Relaxed point defects in ZnGa2Se4 (I-4)

Each is one defect in a periodic cell, named by the atoms that it adds and removes. Nearby atoms may have rearranged, and its site needn't be the most stable one. Unless it was free, the lattice is the bulk crystal's, which may come from another functional.

One Se vacancy (Ga16Se31Zn8, charge +2), relaxed in r2SCAN+rVV10:
55
Lattice="-11.0549 0 0 0 -11.0549 0 -5.5275 -5.5275 10.8676" pbc="T T T"
Ga -2.794 -8.346 0.01
Ga -8.243 -2.789 0.036
Ga -2.791 -2.812 0.016
Zn -5.459 -0.079 0.065
Se -1.433 -6.857 1.37
Se -4.025 -9.767 1.494
Se -7.005 -6.831 1.482
Se -9.535 -4.223 1.483
Se -4.054 -4.223 1.494
Se -7.008 -1.316 1.473
Se -1.51 -1.345 1.489
Ga -5.503 -8.315 2.729
Ga -11.025 -2.775 2.718
Ga -5.542 -2.767 2.731
Ga -11.412 -7.982 3.115
Se -9.616 -12.302 3.946
Se -4.108 -12.345 3.989
Se -12.53 -9.817 4.002
Se -6.997 -9.752 3.951
Se -9.61 -6.804 4.019
Se -4.099 -6.811 3.985
Se -12.48 -4.22 3.991
Se -6.975 -4.238 3.995
Zn -8.289 -13.783 5.408
Zn -2.775 -13.811 5.427
Ga -5.56 -11.055 5.414
Ga -5.539 -5.522 5.441
Ga -11.006 -11.065 5.467
Zn -8.276 -8.329 5.468
Zn -2.813 -8.281 5.461
Ga -11.056 -5.46 5.484
Se -12.339 -12.499 6.876
Se -6.81 -12.499 6.889
Se -9.764 -9.611 6.918
Se -4.295 -9.588 6.878
Se -12.329 -6.976 6.879
Se -6.81 -6.979 6.891
Se -4.253 -4.07 6.885
Se -9.761 -4.028 6.898
Ga -13.813 -11.006 8.063
Ga -13.838 -5.527 8.08
Ga -8.3 -5.519 8.107
Ga -8.281 -11.069 8.156
Se -12.305 -15.23 9.406
Se -6.839 -15.115 9.416
Se -15.216 -12.534 9.38
Se -9.72 -12.535 9.441
Se -12.381 -9.593 9.409
Se -6.852 -9.597 9.437
Se -15.176 -7.044 9.398
Se -9.7 -7.006 9.411
Ga -13.388 -13.5 10.505
Zn -5.853 -5.922 10.546
Zn -16.491 -11.008 10.853
Zn -11.016 -11.017 10.867

One Se vacancy (Ga16Se31Zn8, charge -2), loosely relaxed in r2SCAN+rVV10:
55
Lattice="-11.0549 0 0 0 -11.0549 0 -5.5275 -5.5275 10.8676" pbc="T T T"
Zn -11.046 -5.601 0.017
Ga -8.365 -2.708 0.023
Ga -2.719 -2.742 0.044
Zn -10.339 -10.139 0.437
Se -4.055 -9.723 1.427
Se -7.085 -6.973 1.353
Se -4.093 -4.218 1.419
Se -6.978 -1.3 1.437
Se -1.395 -1.296 1.384
Se -1.464 -6.9 1.479
Se -9.586 -4.208 1.475
Ga -11.119 -8.817 2.421
Ga -5.561 -8.276 2.648
Ga -5.532 -2.768 2.697
Ga -11.107 -2.748 2.68
Se -9.773 -7.075 3.859
Se -4.11 -12.371 4.002
Se -9.669 -12.318 3.967
Se -6.972 -9.745 3.968
Se -4.12 -6.82 3.958
Se -6.969 -4.25 3.957
Se -12.473 -4.238 4.015
Se -12.655 -9.853 4.09
Ga -11.119 -11.056 5.449
Ga -5.545 -11.039 5.432
Zn -8.321 -8.254 5.394
Zn -2.813 -8.28 5.441
Ga -11.019 -5.654 5.355
Ga -5.526 -5.53 5.427
Zn -8.305 -2.75 5.377
Zn -13.8 -13.821 5.463
Se -9.695 -4.18 6.802
Se -12.364 -12.484 6.943
Se -6.833 -12.507 6.859
Se -9.758 -9.625 6.868
Se -4.306 -9.562 6.908
Se -12.362 -7.008 6.874
Se -6.804 -6.976 6.881
Se -4.214 -4.119 6.885
Ga -8.291 -11.053 8.148
Ga -13.865 -11.003 8.155
Ga -13.754 -5.535 8.192
Ga -8.189 -5.493 8.211
Se -12.223 -15.095 9.268
Se -15.21 -12.486 9.4
Se -9.752 -12.501 9.399
Se -12.438 -9.514 9.435
Se -9.66 -6.994 9.412
Se -6.792 -15.073 9.521
Se -6.857 -9.616 9.451
Se -15.281 -6.665 9.703
Ga -13.944 -14.181 10.818
Zn -11.04 -5.511 10.803
Ga -8.29 -13.764 10.857
Zn -11.153 -11.081 10.858

One Se vacancy (Ga16Se31Zn8, charge -1, atomic moments summing to 0.7 μB), relaxed in r2SCAN+rVV10:
55
Lattice="-11.0549 0 0 0 -11.0549 0 -5.5275 -5.5275 10.8676" pbc="T T T"
Zn -11.058 -5.573 0.009
Ga -8.359 -2.706 0.033
Ga -2.709 -2.717 0.033
Zn -10.453 -10.239 0.387
Se -4.058 -9.725 1.435
Se -7.099 -6.965 1.381
Se -4.076 -4.203 1.417
Se -1.379 -1.271 1.401
Se -1.45 -6.905 1.474
Se -9.595 -4.206 1.465
Se -6.979 -1.308 1.451
Ga -11.035 -8.666 2.43
Ga -5.568 -8.299 2.669
Ga -5.525 -2.772 2.711
Ga -11.096 -2.747 2.692
Se -9.714 -7.026 3.865
Se -4.12 -6.831 3.944
Se -4.102 -12.362 4.002
Se -9.642 -12.331 3.968
Se -12.552 -9.834 4.003
Se -6.983 -9.763 3.977
Se -6.97 -4.25 3.967
Se -12.483 -4.246 3.996
Ga -11.079 -11.057 5.438
Ga -5.547 -11.053 5.438
Zn -8.312 -8.277 5.414
Zn -2.779 -8.304 5.385
Ga -11.038 -5.642 5.357
Ga -5.523 -5.536 5.42
Zn -13.799 -2.772 5.449
Zn -8.314 -2.767 5.4
Se -9.729 -4.187 6.829
Se -12.342 -12.496 6.916
Se -6.843 -12.507 6.871
Se -9.766 -9.621 6.883
Se -4.256 -9.585 6.883
Se -12.368 -7.016 6.865
Se -6.794 -6.984 6.878
Se -4.219 -4.114 6.877
Ga -13.837 -11.036 8.146
Ga -8.297 -11.051 8.159
Ga -13.783 -5.543 8.166
Ga -8.202 -5.519 8.197
Se -12.315 -15.104 9.355
Se -15.247 -12.507 9.397
Se -9.761 -12.504 9.412
Se -6.851 -9.599 9.441
Se -12.451 -9.528 9.438
Se -9.678 -6.995 9.413
Se -6.815 -15.078 9.51
Se -15.294 -6.67 9.696
Zn -11.036 -5.53 10.83
Ga -13.977 -14.071 10.851
Ga -8.305 -13.776 10.859
Zn -11.145 -11.067 10.863

One Zn vacancy (Ga16Se32Zn7, charge -1, atomic moments summing to 0.7 μB), relaxed in r2SCAN+rVV10:
55
Lattice="-11.0549 0 0 0 -11.0549 0 -5.5275 -5.5275 10.8676" pbc="T T T"
Zn -5.51 -5.527 0.002
Ga -2.759 -2.741 0.022
Ga -8.317 -8.32 0.053
Se -1.383 -1.284 1.307
Se -9.644 -9.766 1.355
Se -4.046 -9.723 1.44
Se -6.993 -6.837 1.446
Se -1.484 -6.846 1.436
Se -9.566 -4.221 1.452
Se -4.039 -4.212 1.461
Se -6.999 -1.323 1.451
Ga -11.011 -8.316 2.627
Ga -11.092 -2.746 2.635
Ga -5.524 -8.29 2.692
Ga -5.52 -2.757 2.696
Se -9.645 -12.356 3.961
Se -4.07 -12.344 3.976
Se -6.962 -9.751 3.985
Se -12.478 -9.742 3.965
Se -9.643 -6.824 3.983
Se -4.104 -6.828 3.998
Se -12.484 -4.223 3.982
Se -6.948 -4.216 3.995
Zn -8.312 -13.805 5.42
Ga -11.06 -11.05 5.408
Ga -5.522 -11.044 5.432
Zn -13.791 -8.282 5.43
Zn -8.297 -8.265 5.425
Ga -11.058 -5.52 5.442
Zn -2.766 -2.78 5.439
Ga -5.532 -5.529 5.454
Se -12.344 -12.49 6.873
Se -6.806 -12.511 6.88
Se -9.761 -9.62 6.864
Se -4.224 -9.599 6.887
Se -12.352 -6.955 6.901
Se -6.826 -6.966 6.892
Se -9.755 -4.085 6.884
Se -4.238 -4.095 6.9
Ga -8.289 -11.058 8.135
Ga -13.816 -11.059 8.158
Ga -13.856 -5.556 8.223
Ga -8.274 -5.497 8.2
Se -12.392 -15.099 9.427
Se -15.243 -12.523 9.424
Se -9.718 -12.522 9.409
Se -12.38 -9.589 9.425
Se -6.87 -9.588 9.414
Se -9.745 -7.01 9.415
Se -15.294 -6.938 9.53
Se -6.828 -15.297 9.594
Ga -8.244 -13.84 10.814
Ga -13.845 -8.279 10.847
Zn -11.053 -16.576 10.863
Zn -5.526 -11.055 10.863

One Ga vacancy (Ga15Se32Zn8, charge -3), relaxed in r2SCAN+rVV10:
55
Lattice="-11.0549 0 0 0 -11.0549 0 -5.5275 -5.5275 10.8676" pbc="T T T"
Zn -11.054 -11.051 0.05
Zn -5.523 -11.045 0.004
Ga -8.331 -8.297 0.004
Zn -11.053 -5.523 0.007
Ga -2.738 -2.76 0.003
Se -4.029 -9.729 1.449
Se -6.979 -6.87 1.429
Se -1.472 -6.836 1.44
Se -9.571 -4.225 1.442
Se -4.083 -4.204 1.423
Se -7.004 -1.33 1.441
Se -9.596 -9.709 1.482
Se -1.454 -1.357 1.47
Ga -5.518 -8.308 2.723
Ga -5.536 -2.762 2.724
Ga -11.158 -8.333 2.808
Ga -10.958 -2.737 2.801
Se -4.103 -12.362 3.986
Se -6.965 -9.741 3.989
Se -9.623 -6.812 3.98
Se -4.098 -6.84 4.004
Se -12.492 -4.243 3.987
Se -6.963 -4.224 4.003
Se -9.755 -12.301 4.077
Se -12.344 -9.82 4.108
Zn -8.353 -13.708 5.343
Zn -13.758 -8.408 5.35
Ga -5.533 -11.054 5.436
Ga -11.057 -5.532 5.43
Ga -5.524 -5.526 5.432
Zn -13.729 -13.763 5.499
Zn -8.376 -8.326 5.509
Se -12.326 -12.4 6.801
Se -9.795 -9.705 6.775
Se -6.815 -12.497 6.881
Se -4.247 -9.62 6.882
Se -12.358 -6.977 6.879
Se -6.816 -6.958 6.879
Se -9.752 -4.086 6.871
Se -4.227 -4.089 6.868
Ga -8.322 -10.938 8.044
Ga -13.803 -11.165 8.061
Ga -13.805 -5.522 8.128
Ga -8.306 -5.529 8.132
Se -12.391 -15.102 9.431
Se -6.872 -15.131 9.44
Se -15.288 -12.532 9.438
Se -9.693 -12.498 9.382
Se -12.427 -9.607 9.392
Se -6.839 -9.582 9.439
Se -15.243 -6.971 9.439
Se -9.727 -7 9.429
Zn -11.063 -11.063 10.804
Ga -8.296 -13.779 10.861
Ga -13.818 -8.32 10.863

One Ga vacancy (Ga15Se32Zn8, charge -2, atomic moments summing to 0.6 μB), relaxed in r2SCAN+rVV10:
55
Lattice="-11.0549 0 0 0 -11.0549 0 -5.5275 -5.5275 10.8676" pbc="T T T"
Zn -11.051 -11.045 0.035
Ga -8.325 -8.287 -0.001
Zn -0.013 -5.514 0.006
Ga -2.745 -2.761 0.016
Zn -5.54 0 -0.001
Se -4.037 -9.737 1.446
Se -6.987 -6.86 1.429
Se -1.477 -6.848 1.443
Se -4.077 -4.209 1.434
Se -9.595 -9.707 1.473
Se -9.593 -4.197 1.453
Se -7.017 -1.334 1.454
Se -1.454 -1.334 1.475
Ga -5.524 -8.301 2.711
Ga -5.532 -2.766 2.726
Ga -11.132 -8.321 2.801
Ga -10.992 -2.723 2.82
Se -4.099 -12.362 3.99
Se -6.964 -9.746 3.985
Se -9.617 -6.793 3.973
Se -4.099 -6.834 3.991
Se -12.498 -4.236 3.993
Se -6.959 -4.241 3.997
Se -9.674 -12.302 4.08
Se -12.275 -9.807 4.189
Zn -2.725 -8.382 5.35
Zn -8.319 -13.767 5.378
Ga -5.526 -11.052 5.433
Ga -11.057 -5.528 5.433
Ga -5.525 -5.536 5.44
Zn -13.756 -13.78 5.506
Zn -8.35 -8.305 5.475
Se -9.811 -9.699 6.741
Se -12.32 -12.41 6.782
Se -6.802 -12.505 6.88
Se -4.247 -9.609 6.878
Se -12.359 -6.972 6.874
Se -6.819 -6.976 6.886
Se -9.765 -4.086 6.885
Se -4.242 -4.092 6.879
Ga -13.792 -11.139 8.047
Ga -8.325 -10.987 8.036
Ga -13.813 -5.526 8.131
Ga -8.308 -5.536 8.132
Se -12.395 -15.106 9.427
Se -6.877 -15.132 9.431
Se -15.27 -12.507 9.434
Se -9.712 -12.504 9.381
Se -12.417 -9.601 9.39
Se -6.873 -9.587 9.422
Se -15.247 -6.978 9.434
Se -9.734 -7.02 9.419
Zn -11.064 -11.058 10.812
Ga -8.302 -13.789 10.854
Ga -13.822 -8.317 10.861

One interstitial Se atom (Ga16Se33Zn8, charge -2), loosely relaxed in r2SCAN+rVV10:
57
Lattice="-11.0549 0 0 0 -11.0549 0 -5.5275 -5.5275 10.8676" pbc="T T T"
Zn -0.088 -0.251 0.114
Se -9.552 -4.414 1.261
Se -9.643 -9.749 1.414
Se -7.06 -6.901 1.441
Se -1.525 -6.925 1.379
Se -4.169 -4.315 1.395
Se -7.056 -1.445 1.35
Se -1.887 -1.359 1.385
Se -4.117 -9.774 1.451
Ga -10.378 -2.011 1.877
Ga -11.106 -8.331 2.685
Ga -5.55 -8.301 2.714
Ga -5.597 -2.84 2.668
Se -4.184 -12.43 3.992
Se -12.5 -9.831 3.984
Se -6.984 -9.757 3.995
Se -9.719 -6.846 3.99
Se -4.116 -6.827 3.994
Se -12.83 -4.564 4.022
Se -7.047 -4.256 3.999
Se -11.029 -2.781 4.101
Se -9.165 -11.903 4.234
Zn -2.797 -8.357 5.416
Zn -8.392 -8.33 5.431
Ga -5.602 -5.562 5.436
Zn -2.871 -2.897 5.43
Zn -8.33 -13.819 5.49
Ga -11.012 -11.071 5.471
Ga -5.602 -11.136 5.457
Ga -11.213 -5.614 5.456
Se -12.413 -12.546 6.829
Se -4.283 -9.677 6.857
Se -12.423 -7.087 6.946
Se -6.882 -7.031 6.857
Se -9.811 -4.18 6.875
Se -4.362 -4.141 6.941
Se -6.798 -12.557 7.006
Se -9.82 -9.567 6.987
Ga -13.861 -11.143 8.108
Ga -8.349 -11.094 8.136
Ga -13.901 -5.598 8.143
Ga -8.359 -5.596 8.151
Se -15.315 -12.624 9.337
Se -12.362 -9.683 9.297
Se -15.311 -7.096 9.343
Se -9.878 -7.034 9.321
Se -12.464 -15.17 9.415
Se -6.893 -15.25 9.445
Se -9.773 -12.61 9.389
Se -6.961 -9.622 9.411
Ga -13.856 -8.471 10.736
Ga -8.335 -13.922 10.831
Zn -11.141 -11.161 10.819
Zn -5.578 -11.126 10.768
Ga -8.469 -8.332 10.809
Ga -13.893 -13.842 10.853
Zn -11.09 -5.579 10.852

One interstitial Se atom (Ga16Se33Zn8, charge -1, atomic moments summing to 0.6 μB), relaxed in r2SCAN+rVV10:
57
Lattice="-11.0549 0 0 0 -11.0549 0 -5.5275 -5.5275 10.8676" pbc="T T T"
Se -9.535 -4.358 1.265
Se -1.688 -1.279 1.324
Se -9.648 -9.771 1.4
Se -4.102 -9.773 1.449
Se -7.057 -6.903 1.437
Se -1.514 -6.918 1.388
Se -4.124 -4.271 1.413
Se -7.04 -1.426 1.372
Ga -10.529 -2.2 1.992
Ga -11.112 -8.343 2.693
Ga -5.56 -8.316 2.719
Ga -5.587 -2.83 2.694
Se -4.155 -12.427 3.99
Se -12.521 -9.824 3.987
Se -7 -9.777 3.976
Se -9.715 -6.851 3.977
Se -4.13 -6.847 4.003
Se -7.039 -4.273 3.989
Se -9.247 -11.969 4.135
Se -12.906 -4.658 4.088
Se -11.149 -2.898 4.162
Ga -5.594 -11.123 5.435
Zn -2.807 -8.358 5.439
Zn -8.379 -8.327 5.42
Ga -5.604 -5.568 5.446
Ga -11.031 -11.069 5.455
Ga -11.219 -5.678 5.477
Zn -2.899 -2.896 5.463
Zn -8.341 -2.783 5.457
Se -12.422 -12.54 6.84
Se -4.294 -9.678 6.866
Se -6.877 -7.04 6.868
Se -9.822 -4.204 6.86
Se -6.815 -12.548 6.951
Se -9.816 -9.582 6.956
Se -12.421 -7.128 6.992
Se -4.379 -4.151 6.967
Ga -13.859 -11.127 8.12
Ga -8.345 -11.092 8.126
Ga -13.893 -5.598 8.139
Ga -8.36 -5.598 8.135
Se -12.349 -9.674 9.318
Se -12.443 -15.171 9.394
Se -6.939 -15.142 9.357
Se -15.304 -12.612 9.364
Se -9.782 -12.587 9.38
Se -6.929 -9.623 9.397
Se -15.309 -7.065 9.395
Se -9.826 -7.035 9.378
Ga -13.806 -8.422 10.736
Ga -13.866 -13.864 10.841
Ga -8.355 -13.884 10.833
Zn -11.112 -11.14 10.839
Zn -5.578 -11.125 10.778
Ga -8.388 -8.331 10.818
Zn -5.621 -5.574 10.811
Zn -11.091 -5.56 10.856

One interstitial Zn atom (Ga16Se32Zn9, charge +2), relaxed in r2SCAN+rVV10:
57
Lattice="-11.0549 0 0 0 -11.0549 0 -5.5275 -5.5275 10.8676" pbc="T T T"
Se -1.357 -6.947 1.332
Se -4.174 -4.112 1.332
Se -7.019 -1.303 1.443
Se -9.556 -9.757 1.454
Se -4.041 -9.764 1.454
Se -7.024 -6.841 1.456
Se -9.552 -4.219 1.455
Se -1.49 -1.306 1.455
Ga -5.586 -8.354 2.635
Ga -11 -2.714 2.635
Zn -2.77 -5.534 2.706
Ga -10.988 -8.359 2.782
Ga -5.593 -2.693 2.781
Se -9.618 -12.341 3.982
Se -4.09 -12.32 3.979
Se -12.494 -9.783 3.981
Se -6.976 -9.764 3.988
Se -9.605 -6.809 3.98
Se -6.982 -4.239 3.976
Se -4.179 -6.933 4.1
Se -12.412 -4.131 4.096
Zn -8.301 -13.808 5.437
Ga -11.05 -11.066 5.446
Ga -5.538 -11.045 5.445
Zn -8.276 -8.286 5.443
Zn -2.836 -13.737 5.505
Zn -13.744 -8.371 5.509
Ga -11.005 -5.601 5.501
Ga -5.583 -5.454 5.499
Se -12.328 -12.503 6.905
Se -6.807 -12.509 6.885
Se -9.767 -9.605 6.878
Se -4.248 -9.615 6.899
Se -12.333 -6.991 6.925
Se -6.801 -6.974 6.9
Se -9.768 -4.084 6.887
Se -4.241 -4.073 6.916
Ga -13.818 -11.058 8.141
Ga -8.29 -11.055 8.115
Ga -8.289 -5.527 8.137
Ga -13.822 -5.534 8.169
Se -12.385 -15.107 9.417
Se -6.857 -15.108 9.406
Se -15.253 -12.535 9.4
Se -9.739 -12.521 9.386
Se -12.39 -9.572 9.398
Se -6.849 -9.579 9.385
Se -15.267 -6.997 9.425
Se -9.729 -6.998 9.4
Ga -8.367 -13.879 10.799
Zn -11.14 -11.124 10.787
Zn -16.503 -10.982 10.786
Ga -8.227 -8.233 10.797
Zn -11.064 -5.54 10.848
Zn -5.525 -16.567 10.864
Ga -13.827 -13.824 10.86
Ga -13.813 -8.284 10.856

One interstitial Ga atom (Ga17Se32Zn8, charge +3), loosely relaxed in r2SCAN+rVV10:
57
Lattice="-11.0549 0 0 0 -11.0549 0 -5.5275 -5.5275 10.8676" pbc="T T T"
Se -1.355 -6.893 1.323
Se -4.153 -4.087 1.324
Se -9.562 -9.715 1.437
Se -4.015 -9.731 1.448
Se -7.023 -6.803 1.448
Se -6.994 -1.269 1.421
Se -1.485 -1.259 1.446
Se -9.528 -4.189 1.452
Ga -5.59 -8.338 2.587
Ga -10.975 -2.663 2.588
Ga -2.751 -5.491 2.693
Ga -10.964 -8.333 2.801
Ga -5.598 -2.636 2.803
Se -9.612 -12.319 3.967
Se -4.075 -12.27 3.965
Se -12.487 -9.758 3.958
Se -6.957 -9.723 3.976
Se -9.583 -6.767 3.965
Se -6.974 -4.211 3.956
Se -4.146 -6.886 4.077
Se -12.406 -4.107 4.085
Zn -8.296 -13.783 5.424
Ga -11.039 -11.038 5.428
Ga -5.526 -10.999 5.441
Zn -8.261 -8.255 5.431
Zn -2.852 -13.678 5.51
Zn -13.695 -8.363 5.515
Ga -10.972 -5.603 5.516
Ga -5.581 -5.383 5.505
Se -12.313 -12.477 6.89
Se -6.799 -12.476 6.863
Se -9.759 -9.574 6.855
Se -4.234 -9.567 6.889
Se -12.323 -6.961 6.932
Se -6.781 -6.936 6.88
Se -9.767 -4.049 6.88
Se -4.229 -4.026 6.918
Ga -13.805 -11.026 8.125
Ga -8.28 -11.02 8.088
Ga -8.276 -5.493 8.125
Ga -13.809 -5.49 8.171
Se -12.369 -15.062 9.408
Se -6.846 -15.063 9.392
Se -15.248 -12.497 9.389
Se -9.737 -12.481 9.362
Se -12.377 -9.533 9.382
Se -6.831 -9.543 9.355
Se -15.254 -6.964 9.412
Se -9.719 -6.968 9.389
Zn -11.044 -16.549 10.832
Zn -5.516 -16.535 10.841
Ga -8.387 -13.856 10.762
Ga -13.822 -13.79 10.844
Zn -11.16 -11.112 10.755
Zn -16.463 -10.907 10.754
Ga -13.8 -8.249 10.841
Ga -8.177 -8.176 10.759

One interstitial Ga atom (Ga17Se32Zn8, charge +1), relaxed in r2SCAN+rVV10:
57
Lattice="-11.0549 0 0 0 -11.0549 0 -5.5275 -5.5275 10.8676" pbc="T T T"
Zn -5.54 -5.499 0.012
Ga -2.786 -2.761 0.017
Se -1.318 -6.964 1.155
Se -9.534 -9.778 1.401
Se -4.082 -9.719 1.44
Se -7.068 -6.826 1.411
Se -9.581 -4.165 1.427
Se -7.002 -1.316 1.434
Se -1.501 -1.264 1.417
Se -4.036 -4.231 1.493
Ga -5.694 -8.366 2.621
Ga -10.983 -2.612 2.622
Ga -10.983 -8.355 2.694
Ga -5.533 -2.753 2.702
Ga -1.931 -6.428 3.602
Se -9.596 -6.797 3.95
Se -9.564 -12.268 3.964
Se -4.133 -12.289 3.954
Se -12.49 -9.789 3.952
Se -7.055 -9.816 3.971
Se -7.018 -4.192 3.952
Se -4.384 -6.984 4.123
Se -12.362 -3.953 4.104
Zn -8.317 -13.785 5.432
Ga -11.049 -11.054 5.421
Ga -5.567 -11.034 5.437
Zn -8.304 -8.288 5.419
Zn -2.867 -13.677 5.478
Zn -13.767 -8.359 5.499
Ga -11.01 -5.538 5.471
Ga -5.67 -5.436 5.481
Se -12.331 -12.486 6.882
Se -6.836 -12.486 6.894
Se -9.799 -9.585 6.87
Se -4.245 -9.623 6.897
Se -12.331 -6.96 6.936
Se -6.847 -6.973 6.891
Se -9.75 -4.084 6.901
Se -4.255 -4.072 6.863
Ga -13.79 -11.044 8.136
Ga -8.322 -11.03 8.12
Ga -13.834 -5.512 8.141
Ga -8.323 -5.568 8.162
Se -12.394 -15.089 9.386
Se -6.899 -15.122 9.376
Se -15.257 -12.502 9.357
Se -9.79 -12.479 9.381
Se -12.378 -9.562 9.411
Se -6.904 -9.522 9.371
Se -15.27 -6.988 9.388
Se -9.766 -7.016 9.438
Ga -8.404 -13.864 10.75
Zn -16.5 -10.91 10.712
Ga -13.847 -13.803 10.813
Ga -13.809 -8.259 10.833
Zn -11.083 -5.519 10.841
Zn -5.542 -5.508 10.817

One interstitial Ga atom (Ga17Se32Zn8, charge +2, atomic moments summing to 0.7 μB), relaxed in r2SCAN+rVV10:
57
Lattice="-11.0549 0 0 0 -11.0549 0 -5.5275 -5.5275 10.8676" pbc="T T T"
Se -1.308 -6.997 1.226
Se -9.546 -9.774 1.441
Se -4.053 -9.768 1.45
Se -4.16 -4.12 1.359
Se -7.02 -1.303 1.442
Se -7.045 -6.851 1.454
Se -9.546 -4.201 1.452
Se -1.481 -1.284 1.46
Ga -5.655 -8.411 2.631
Ga -10.928 -2.631 2.634
Ga -10.984 -8.37 2.756
Ga -2.673 -5.581 2.813
Ga -5.598 -2.691 2.789
Se -9.547 -12.277 3.995
Se -4.104 -12.31 3.987
Se -12.493 -9.774 3.975
Se -7.033 -9.83 3.985
Se -9.622 -6.807 3.963
Se -6.996 -4.232 3.977
Se -4.297 -7.008 4.129
Se -12.307 -3.978 4.16
Ga -11.046 -11.06 5.442
Zn -8.302 -8.306 5.419
Zn -8.299 -13.803 5.458
Zn -2.856 -13.698 5.535
Ga -5.551 -11.037 5.462
Zn -13.761 -8.374 5.503
Ga -10.989 -5.579 5.504
Ga -5.627 -5.464 5.51
Se -12.312 -12.5 6.909
Se -6.806 -12.506 6.911
Se -9.782 -9.597 6.887
Se -4.245 -9.612 6.909
Se -12.342 -6.977 6.898
Se -6.817 -7.013 6.886
Se -9.755 -4.091 6.907
Se -4.249 -4.085 6.902
Ga -13.797 -11.052 8.137
Ga -8.3 -11.048 8.121
Ga -8.291 -5.57 8.132
Ga -13.822 -5.532 8.164
Se -12.386 -15.105 9.409
Se -6.867 -15.134 9.377
Se -15.243 -12.529 9.377
Se -9.751 -12.518 9.386
Se -12.375 -9.57 9.405
Se -6.859 -9.565 9.388
Se -15.265 -7 9.415
Se -9.74 -7.016 9.412
Zn -16.467 -10.951 10.75
Zn -5.528 -16.566 10.846
Ga -8.383 -13.911 10.762
Ga -13.838 -13.825 10.847
Zn -11.143 -11.133 10.807
Ga -13.802 -8.279 10.845
Ga -8.223 -8.227 10.818
Zn -11.069 -5.544 10.843

Se in place of one Ga atom (Ga15Se33Zn8, charge +1), relaxed in r2SCAN+rVV10:
56
Lattice="-11.0549 0 0 0 -11.0549 0 -5.5275 -5.5275 10.8676" pbc="T T T"
Zn -11.056 -5.543 0.012
Zn -5.527 -5.52 0.005
Ga -8.302 -2.764 0.006
Zn -5.523 -0.004 0.003
Se -9.585 -9.741 1.435
Se -7.001 -6.852 1.446
Se -4.044 -4.2 1.449
Se -1.478 -1.32 1.44
Se -4.039 -9.728 1.466
Se -1.492 -6.856 1.458
Se -9.561 -4.243 1.453
Se -6.998 -1.33 1.459
Ga -11.076 -2.807 2.647
Ga -11.025 -8.268 2.676
Ga -5.536 -8.289 2.716
Ga -5.519 -2.772 2.719
Se -9.512 -12.397 3.81
Se -12.557 -9.761 3.904
Se -4.095 -12.339 3.99
Se -6.974 -9.756 3.993
Se -9.618 -6.825 3.991
Se -4.093 -6.81 3.972
Se -6.952 -4.257 3.976
Se -12.496 -4.223 3.98
Se -11.034 -11.075 5.436
Ga -5.536 -11.053 5.435
Zn -8.257 -8.265 5.444
Zn -2.791 -8.263 5.441
Ga -11.06 -5.523 5.421
Ga -5.521 -5.532 5.444
Zn -8.268 -2.791 5.414
Zn -2.806 -2.79 5.415
Se -6.844 -12.479 6.876
Se -4.247 -9.605 6.878
Se -12.342 -6.97 6.872
Se -6.799 -6.961 6.903
Se -9.77 -4.078 6.862
Se -4.243 -4.089 6.894
Se -12.434 -12.577 6.994
Se -9.722 -9.442 7.04
Ga -13.821 -5.536 8.146
Ga -8.289 -5.511 8.134
Ga -13.877 -11.021 8.202
Ga -8.26 -11.024 8.186
Se -12.383 -15.116 9.413
Se -6.867 -15.095 9.411
Se -15.277 -12.545 9.422
Se -9.726 -12.498 9.411
Se -12.393 -9.578 9.426
Se -6.814 -9.567 9.442
Se -15.257 -7.001 9.419
Se -9.728 -7.001 9.4
Zn -5.542 -5.524 10.842
Ga -13.813 -13.819 10.864
Ga -8.304 -13.813 10.857
Ga -8.29 -8.289 10.86

Zn in place of one Se atom (Ga16Se31Zn9, charge +2), loosely relaxed in r2SCAN+rVV10:
56
Lattice="-11.0549 0 0 0 -11.0549 0 -5.5275 -5.5275 10.8676" pbc="T T T"
Ga -2.836 -2.76 0.002
Ga -2.712 -8.286 0.062
Zn -11.078 -5.545 0.06
Se -7.091 -1.209 1.416
Se -4.051 -9.733 1.476
Se -1.224 -7.087 1.515
Se -7.028 -6.809 1.499
Se -9.576 -4.181 1.467
Se -4.158 -4.131 1.476
Se -1.53 -1.288 1.458
Zn -8.818 -10.431 2.443
Ga -10.681 -8.621 2.625
Ga -5.48 -8.237 2.69
Ga -11.092 -2.762 2.664
Ga -5.602 -2.689 2.778
Se -12.525 -4.202 3.934
Se -9.678 -12.325 4.011
Se -4.122 -12.29 3.979
Se -12.421 -9.766 3.96
Se -6.967 -9.642 4.045
Se -9.596 -6.84 3.959
Se -4.08 -6.776 3.966
Se -7.014 -4.201 3.99
Ga -11.081 -5.545 5.346
Zn -2.766 -13.787 5.409
Zn -2.729 -8.286 5.367
Ga -5.542 -5.506 5.418
Zn -8.279 -13.812 5.477
Ga -5.541 -11.078 5.473
Ga -11.118 -11.01 5.505
Zn -8.358 -8.193 5.528
Se -12.346 -6.955 6.848
Se -9.853 -4.063 6.839
Se -12.353 -12.512 6.918
Se -6.839 -12.482 6.922
Se -9.778 -9.604 6.929
Se -4.244 -9.584 6.851
Se -6.81 -6.931 6.916
Se -4.261 -4.04 6.853
Ga -13.843 -11.04 8.126
Ga -13.836 -5.496 8.052
Ga -8.356 -5.487 8.086
Ga -8.313 -11.04 8.198
Se -12.408 -15.131 9.429
Se -6.886 -15.086 9.367
Se -15.289 -12.526 9.43
Se -12.417 -9.563 9.415
Se -15.227 -7.001 9.351
Se -9.759 -6.976 9.394
Se -9.706 -12.522 9.502
Se -6.875 -9.59 9.49
Zn -5.856 -5.836 10.531
Ga -13.68 -13.664 10.765
Zn -11.008 -16.546 10.851
Zn -11.077 -11.017 10.857
Ga -13.867 -8.291 10.851
